Relaxed crystal structures

LuIn3O6 (Ia-3), relaxed in r2SCAN:
{"group": "Ia-3", "cell": {"a": 10.226}, "sites": [["Lu", "8b", 0.25, 0.25, 0.25], ["In", "24d", 0.4667, 0, 0.25], ["O", "48e", 0.3917, 0.1538, 0.3833]]}

LuIn3O6 (R3), relaxed in r2SCAN:
{"group": "R3", "cell": {"a": 5.535, "c": 14.689}, "sites": [["Lu", "3a", 0, 0, 0.3573], ["In", "3a", 0, 0, 0.1427], ["In", "3a", 0, 0, 0.6416], ["In", "3a", 0, 0, 0.8545], ["O", "9b", 0.2982, -0.0006, 0.2482], ["O", "9b", 0.7018, -0.007, 0.749]]}

LuIn3O6 (R32), relaxed in r2SCAN:
{"group": "R32", "cell": {"a": 5.542, "c": 58.493}, "sites": [["Lu", "6c", 0, 0, 0.0276], ["Lu", "6c", 0, 0, 0.3484], ["In", "6c", 0, 0, 0.0989], ["In", "6c", 0, 0, 0.1521], ["In", "6c", 0, 0, 0.2225], ["In", "6c", 0, 0, 0.2755], ["In", "6c", 0, 0, 0.4024], ["In", "6c", 0, 0, 0.4734], ["O", "9d", 0.2935, 0, 0], ["O", "9e", 0.2963, 0, 0.5], ["O", "18f", 0.7037, 0.0005, 0.1255], ["O", "18f", 0.2975, -0.0005, 0.2492], ["O", "18f", 0.7007, -0.0065, 0.3758]]}

LuIn3O6 (P-3), relaxed in r2SCAN:
{"group": "P-3", "cell": {"a": 5.541, "c": 29.252}, "sites": [["Lu", "2c", 0, 0, 0.0733], ["Lu", "2d", "1/3", "2/3", 0.0121], ["Lu", "2d", "1/3", "2/3", 0.9019], ["In", "2c", 0, 0, 0.1812], ["In", "2c", 0, 0, 0.3231], ["In", "2c", 0, 0, 0.4295], ["In", "2d", "1/3", "2/3", 0.1587], ["In", "2d", "1/3", "2/3", 0.2646], ["In", "2d", "1/3", "2/3", 0.4056], ["In", "2d", "1/3", "2/3", 0.512], ["In", "2d", "1/3", "2/3", 0.6528], ["In", "2d", "1/3", "2/3", 0.7591], ["O", "6g", 0.372, 0.333, 0.0429], ["O", "6g", 0.2934, -0.0059, 0.1281], ["O", "6g", 0.036, 0.6672, 0.2114], ["O", "6g", 0.9634, 0.3338, 0.2939], ["O", "6g", 0.7035, -0.0001, 0.3763], ["O", "6g", 0.6298, 0.6666, 0.4588]]}

LuIn3O6 (P1), relaxed in r2SCAN:
{"group": "P1", "cell": {"a": 8.824, "b": 8.824, "c": 8.849, "alpha": 109.37, "beta": 109.44, "gamma": 109.22}, "sites": [["Lu", "1a", 0, 0, 0], ["Lu", "1a", 0.0348, 0.2518, 0.7146], ["Lu", "1a", 0.5651, 0.0683, 0.4983], ["Lu", "1a", 0.8168, 0.7829, 0.5315], ["In", "1a", 0.0322, 0.7478, 0.2158], ["In", "1a", 0.0675, 0.5661, 0.4981], ["In", "1a", 0.2518, 0.2857, 0.4655], ["In", "1a", 0.2829, 0.5344, 0.2483], ["In", "1a", 0.2856, 0.0341, 0.7494], ["In", "1a", 0.3158, 0.7832, 0.0323], ["In", "1a", 0.4995, 0.5008, 0.9985], ["In", "1a", 0.5305, 0.8155, 0.783], ["In", "1a", 0.5334, 0.3188, 0.2812], ["In", "1a", 0.7482, 0.2844, 0.9675], ["In", "1a", 0.7816, 0.0346, 0.247], ["In", "1a", 0.782, 0.5328, 0.7498], ["O", "1a", 0.0093, 0.4869, 0.212], ["O", "1a", 0.0112, 0.3041, 0.481], ["O", "1a", 0.0217, 0.9983, 0.2629], ["O", "1a", 0.0502, 0.8052, 0.4784], ["O", "1a", 0.0532, 0.7669, 0.9759], ["O", "1a", 0.0581, 0.0453, 0.7932], ["O", "1a", 0.2405, 0.501, 0.9785], ["O", "1a", 0.2489, 0.2651, 0.206], ["O", "1a", 0.272, 0.7954, 0.7848], ["O", "1a", 0.2989, 0.2731, 0.7135], ["O", "1a", 0.3158, 0.804, 0.293], ["O", "1a", 0.3277, 0.5715, 0.5211], ["O", "1a", 0.5102, 0.0234, 0.7068], ["O", "1a", 0.5126, 0.3012, 0.5202], ["O", "1a", 0.5177, 0.2621, 0.0201], ["O", "1a", 0.5419, 0.0681, 0.2335], ["O", "1a", 0.5537, 0.5777, 0.2819], ["O", "1a", 0.5567, 0.763, 0.0142], ["O", "1a", 0.7365, 0.7603, 0.7377], ["O", "1a", 0.7475, 0.544, 0.9868], ["O", "1a", 0.7714, 0.9905, 0.4742], ["O", "1a", 0.7896, 0.077, 0.0203], ["O", "1a", 0.819, 0.5195, 0.5118], ["O", "1a", 0.828, 0.3077, 0.7628]]}
